Relaxed structures from a DFT study of CCCC adsorbed on Ni-terminated δ-Ni2Si(100) (axes b < a < c)

They can include metastable forms and reference structures, such as a clean host or a free molecule. Learned potentials proposed many of the starting structures, and made any amorphous part.

A slab (C4Ni48Si24), relaxed in rev-vdW-DF2 with the first 32 atoms held:
76
Lattice="10.2355 0 0 -0.551 10.2207 0 0 0 22.5" pbc="T T F"
Ni 0.311 1.679 6
Ni 7.85 4.234 6
Ni 5.154 6.789 6
Ni 2.457 9.344 6
Ni 4.737 0.949 6.646
Ni 2.041 3.504 6.646
Ni 9.58 6.059 6.646
Ni 6.883 8.614 6.646
Si 9.008 0.055 6.872
Si 6.311 2.61 6.872
Si 3.615 5.165 6.872
Si 0.918 7.72 6.872
Si 2.542 1.332 7.232
Si -0.155 3.887 7.232
Si 7.384 6.443 7.232
Si 4.687 8.998 7.232
Ni 8.507 2.226 7.459
Ni 5.81 4.782 7.459
Ni 3.114 7.337 7.459
Ni 0.417 9.892 7.459
Ni 6.777 0.401 8.104
Ni 4.081 2.956 8.104
Ni 1.384 5.511 8.104
Ni 8.923 8.067 8.104
Ni 0.762 2.154 8.508
Ni 8.3 4.709 8.508
Ni 5.604 7.264 8.508
Ni 2.907 9.819 8.508
Ni 9.268 0.329 9.154
Ni 6.571 2.884 9.154
Ni 3.874 5.439 9.154
Ni 1.178 7.994 9.154
Si 2.297 3.754 9.29
Si 9.825 6.339 9.304
Si 7.134 8.891 9.348
Si 4.993 1.21 9.365
Si 3.358 7.607 9.71
Si 8.755 2.463 9.784
Si 6.047 5.036 9.767
Si 0.651 10.136 9.786
Ni 0.099 4.161 9.887
Ni 7.61 6.693 9.932
Ni 2.771 1.569 9.988
Ni 4.921 9.242 9.954
Ni 7.199 0.842 10.537
Ni 4.547 3.349 10.528
Ni 9.306 8.521 10.52
Ni 1.835 6.04 10.605
Ni 7.92 4.267 11.017
Ni 0.401 1.773 11.07
Ni 5.097 6.86 11.069
Ni 2.491 9.213 11.153
Ni 2.055 3.581 11.508
Ni 9.562 6.048 11.53
Ni 4.637 0.885 11.599
Ni 6.843 8.579 11.582
Si 3.657 5.199 11.865
Si 6.256 2.504 12.138
Si 0.851 7.691 12.14
Ni 8.491 2.184 12.211
Si -0.194 3.885 12.199
Ni 5.844 4.753 12.169
Ni 0.335 9.876 12.175
Si 7.373 6.438 12.265
Si 4.64 8.95 12.303
Si 8.347 10.184 12.299
Si 2.464 1.268 12.378
Ni 3.073 7.267 12.731
Ni 6.705 0.354 12.885
Ni 4.123 3.007 12.885
Ni 8.899 8.015 12.887
Ni 1.194 5.541 13.03
C 2.629 2.284 13.924
C 2.81 6.036 14.093
C 2.772 3.493 14.359
C 2.561 4.828 14.495

A slab (C4Ni48Si24), relaxed in rev-vdW-DF2 with the first 32 atoms held:
76
Lattice="10.2355 0 0 -0.551 10.2207 0 0 0 22.5" pbc="T T F"
Ni 0.311 1.679 6
Ni 7.85 4.234 6
Ni 5.154 6.789 6
Ni 2.457 9.344 6
Ni 4.737 0.949 6.646
Ni 2.041 3.504 6.646
Ni 9.58 6.059 6.646
Ni 6.883 8.614 6.646
Si 9.008 0.055 6.872
Si 6.311 2.61 6.872
Si 3.615 5.165 6.872
Si 0.918 7.72 6.872
Si 2.542 1.332 7.232
Si -0.155 3.887 7.232
Si 7.384 6.443 7.232
Si 4.687 8.998 7.232
Ni 8.507 2.226 7.459
Ni 5.81 4.782 7.459
Ni 3.114 7.337 7.459
Ni 0.417 9.892 7.459
Ni 6.777 0.401 8.104
Ni 4.081 2.956 8.104
Ni 1.384 5.511 8.104
Ni 8.923 8.067 8.104
Ni 0.762 2.154 8.508
Ni 8.3 4.709 8.508
Ni 5.604 7.264 8.508
Ni 2.907 9.819 8.508
Ni 9.268 0.329 9.154
Ni 6.571 2.884 9.154
Ni 3.874 5.439 9.154
Ni 1.178 7.994 9.154
Si 4.994 1.224 9.323
Si 2.295 3.779 9.34
Si 9.841 6.328 9.34
Si 7.144 8.886 9.324
Si 8.73 2.462 9.798
Si 6.043 5.023 9.783
Si 3.344 7.58 9.774
Si 0.645 10.137 9.782
Ni 2.769 1.586 9.915
Ni 0.076 4.132 9.929
Ni 7.625 6.684 9.915
Ni 4.937 9.261 9.894
Ni 4.513 3.372 10.529
Ni 9.314 8.521 10.529
Ni 7.2 0.848 10.601
Ni 1.81 5.961 10.563
Ni 5.185 6.848 11.037
Ni 2.513 9.379 11.037
Ni 0.338 1.717 11.057
Ni 7.886 4.263 11.057
Ni 4.731 0.935 11.549
Ni 1.984 3.492 11.579
Ni 9.569 6.003 11.578
Ni 6.869 8.608 11.55
Si 3.544 5.068 12.117
Si 0.824 7.646 12.115
Si 2.53 1.313 12.238
Ni 5.78 4.761 12.204
Si 7.365 6.431 12.238
Si 4.666 8.976 12.19
Ni 0.397 9.861 12.204
Ni 8.48 2.199 12.26
Si 6.254 2.547 12.255
Si -0.16 3.884 12.288
Ni 3.076 7.297 12.267
Si 8.395 10.215 12.257
Ni 4.039 2.929 12.872
Ni 8.898 8.025 12.872
Ni 6.715 0.339 13.036
Ni 1.408 5.54 13.076
C 5.119 9.468 14.121
C 2.443 6.649 14.169
C 3.317 7.574 14.362
C 4.247 8.553 14.358

A slab (C4Ni48Si24), relaxed in rev-vdW-DF2 with the first 32 atoms held:
76
Lattice="10.2355 0 0 -0.551 10.2207 0 0 0 22.5" pbc="T T F"
Ni 0.311 1.679 6
Ni 7.85 4.234 6
Ni 5.154 6.789 6
Ni 2.457 9.344 6
Ni 4.737 0.949 6.646
Ni 2.041 3.504 6.646
Ni 9.58 6.059 6.646
Ni 6.883 8.614 6.646
Si 9.008 0.055 6.872
Si 6.311 2.61 6.872
Si 3.615 5.165 6.872
Si 0.918 7.72 6.872
Si 2.542 1.332 7.232
Si -0.155 3.887 7.232
Si 7.384 6.443 7.232
Si 4.687 8.998 7.232
Ni 8.507 2.226 7.459
Ni 5.81 4.782 7.459
Ni 3.114 7.337 7.459
Ni 0.417 9.892 7.459
Ni 6.777 0.401 8.104
Ni 4.081 2.956 8.104
Ni 1.384 5.511 8.104
Ni 8.923 8.067 8.104
Ni 0.762 2.154 8.508
Ni 8.3 4.709 8.508
Ni 5.604 7.264 8.508
Ni 2.907 9.819 8.508
Ni 9.268 0.329 9.154
Ni 6.571 2.884 9.154
Ni 3.874 5.439 9.154
Ni 1.178 7.994 9.154
Si 9.826 6.315 9.244
Si 4.978 1.233 9.38
Si 2.312 3.746 9.403
Si 7.132 8.894 9.371
Si 8.736 2.468 9.788
Si 6.039 5.03 9.791
Si 3.361 7.574 9.774
Si 0.653 10.16 9.763
Ni 0.084 4.13 9.921
Ni 7.623 6.699 9.905
Ni 4.928 9.258 9.941
Ni 2.77 1.575 10.047
Ni 7.177 0.853 10.543
Ni 4.504 3.412 10.545
Ni 1.869 5.856 10.55
Ni 9.311 8.576 10.56
Ni 0.37 1.742 11.02
Ni 5.217 6.862 11.03
Ni 2.515 9.396 11.006
Ni 7.872 4.262 11.065
Ni 9.559 6.03 11.446
Ni 4.709 0.955 11.633
Ni 6.897 8.552 11.639
Ni 1.991 3.521 11.698
Si 0.943 7.687 11.685
Ni 8.506 2.192 12.208
Ni 5.766 4.808 12.226
Si 7.412 6.404 12.237
Ni 3.123 7.319 12.195
Ni 0.355 9.886 12.241
Si 8.354 10.192 12.181
Si 6.287 2.585 12.28
Si -0.182 3.885 12.266
Si 4.673 9.017 12.283
Si 3.497 5.122 12.359
Si 2.584 1.417 12.501
Ni 6.753 0.385 12.912
Ni 4.133 3.012 12.92
Ni 1.201 5.675 13
Ni 9.093 7.899 12.991
C 1.901 0.398 13.872
C 0.493 7.02 14.044
C 0.831 9.523 14.267
C 0.319 8.271 14.394

A slab (C4Ni48Si24), relaxed in rev-vdW-DF2 with the first 32 atoms held:
76
Lattice="10.2355 0 0 -0.551 10.2207 0 0 0 22.5" pbc="T T F"
Ni 0.311 1.679 6
Ni 7.85 4.234 6
Ni 5.154 6.789 6
Ni 2.457 9.344 6
Ni 4.737 0.949 6.646
Ni 2.041 3.504 6.646
Ni 9.58 6.059 6.646
Ni 6.883 8.614 6.646
Si 9.008 0.055 6.872
Si 6.311 2.61 6.872
Si 3.615 5.165 6.872
Si 0.918 7.72 6.872
Si 2.542 1.332 7.232
Si -0.155 3.887 7.232
Si 7.384 6.443 7.232
Si 4.687 8.998 7.232
Ni 8.507 2.226 7.459
Ni 5.81 4.782 7.459
Ni 3.114 7.337 7.459
Ni 0.417 9.892 7.459
Ni 6.777 0.401 8.104
Ni 4.081 2.956 8.104
Ni 1.384 5.511 8.104
Ni 8.923 8.067 8.104
Ni 0.762 2.154 8.508
Ni 8.3 4.709 8.508
Ni 5.604 7.264 8.508
Ni 2.907 9.819 8.508
Ni 9.268 0.329 9.154
Ni 6.571 2.884 9.154
Ni 3.874 5.439 9.154
Ni 1.178 7.994 9.154
Si 4.979 1.22 9.325
Si 7.134 8.874 9.294
Si 2.295 3.779 9.35
Si 9.861 6.325 9.401
Si 8.752 2.505 9.722
Si 6.057 5.027 9.79
Si 3.332 7.578 9.796
Si 0.66 10.127 9.794
Ni 2.777 1.581 9.931
Ni 7.638 6.686 9.926
Ni 4.924 9.252 9.914
Ni 0.083 4.138 9.965
Ni 7.168 0.949 10.539
Ni 4.493 3.416 10.528
Ni 1.834 5.905 10.546
Ni 9.389 8.458 10.558
Ni 5.196 6.84 11.037
Ni 2.492 9.38 11.05
Ni 0.272 1.704 11.055
Ni 7.926 4.189 11.104
Ni 6.824 8.626 11.521
Ni 4.739 0.907 11.573
Ni 2.006 3.433 11.576
Si 8.946 0.07 11.729
Ni 9.59 6.092 11.664
Si 6.242 2.571 12.134
Ni 5.796 4.773 12.208
Si 3.562 5.067 12.234
Si 7.362 6.449 12.237
Ni 3.086 7.289 12.213
Si 2.528 1.293 12.264
Si -0.185 3.859 12.304
Si 4.654 8.991 12.267
Ni 0.387 9.85 12.273
Ni 8.466 2.196 12.617
Si 0.896 7.596 12.678
Ni 4.058 2.9 12.878
Ni 1.398 5.404 12.912
Ni 6.802 0.415 12.986
Ni 8.74 8.161 12.959
C 0.165 8.683 13.988
C 8.267 0.992 14.082
C 9.468 9.491 14.417
C 9.084 0.183 14.677

A slab (C4Ni48Si24), relaxed in rev-vdW-DF2 with the first 32 atoms held:
76
Lattice="10.2355 0 0 -0.551 10.2207 0 0 0 22.5" pbc="T T F"
Ni 0.311 1.679 6
Ni 7.85 4.234 6
Ni 5.154 6.789 6
Ni 2.457 9.344 6
Ni 4.737 0.949 6.646
Ni 2.041 3.504 6.646
Ni 9.58 6.059 6.646
Ni 6.883 8.614 6.646
Si 9.008 0.055 6.872
Si 6.311 2.61 6.872
Si 3.615 5.165 6.872
Si 0.918 7.72 6.872
Si 2.542 1.332 7.232
Si -0.155 3.887 7.232
Si 7.384 6.443 7.232
Si 4.687 8.998 7.232
Ni 8.507 2.226 7.459
Ni 5.81 4.782 7.459
Ni 3.114 7.337 7.459
Ni 0.417 9.892 7.459
Ni 6.777 0.401 8.104
Ni 4.081 2.956 8.104
Ni 1.384 5.511 8.104
Ni 8.923 8.067 8.104
Ni 0.762 2.154 8.508
Ni 8.3 4.709 8.508
Ni 5.604 7.264 8.508
Ni 2.907 9.819 8.508
Ni 9.268 0.329 9.154
Ni 6.571 2.884 9.154
Ni 3.874 5.439 9.154
Ni 1.178 7.994 9.154
Si 2.289 3.77 9.263
Si 9.821 6.337 9.331
Si 7.143 8.883 9.348
Si 5.016 1.222 9.389
Si 8.727 2.462 9.793
Si 6.045 5.016 9.785
Si 3.334 7.597 9.779
Si 0.66 10.128 9.783
Ni 2.8 1.59 9.896
Ni 0.067 4.133 9.906
Ni 7.614 6.682 9.936
Ni 4.925 9.25 9.938
Ni 7.217 0.803 10.542
Ni 9.349 8.508 10.537
Ni 4.553 3.387 10.592
Ni 1.719 6.004 10.557
Ni 0.383 1.699 11.036
Ni 5.183 6.818 11.043
Ni 2.557 9.456 11.047
Ni 7.816 4.227 11.085
Ni 1.997 3.504 11.465
Ni 9.54 5.994 11.568
Ni 6.861 8.567 11.574
Ni 4.765 1.051 11.665
Si 3.544 5.203 11.797
Si 2.517 1.329 12.198
Ni 8.535 2.137 12.198
Si 10.026 3.859 12.228
Ni 3.067 7.372 12.222
Si 0.814 7.607 12.241
Ni 0.428 9.834 12.22
Si 7.355 6.408 12.269
Si 4.683 9.026 12.267
Si 8.428 10.151 12.254
Ni 5.737 4.793 12.366
Si 6.363 2.548 12.545
Ni 6.809 0.329 12.911
Ni 8.882 7.995 12.901
Ni 3.823 3.067 13.01
Ni 1.373 5.41 12.987
C 5.66 3.537 13.963
C 2.291 4.775 14.386
C 4.623 3.864 14.677
C 3.341 4.181 14.847
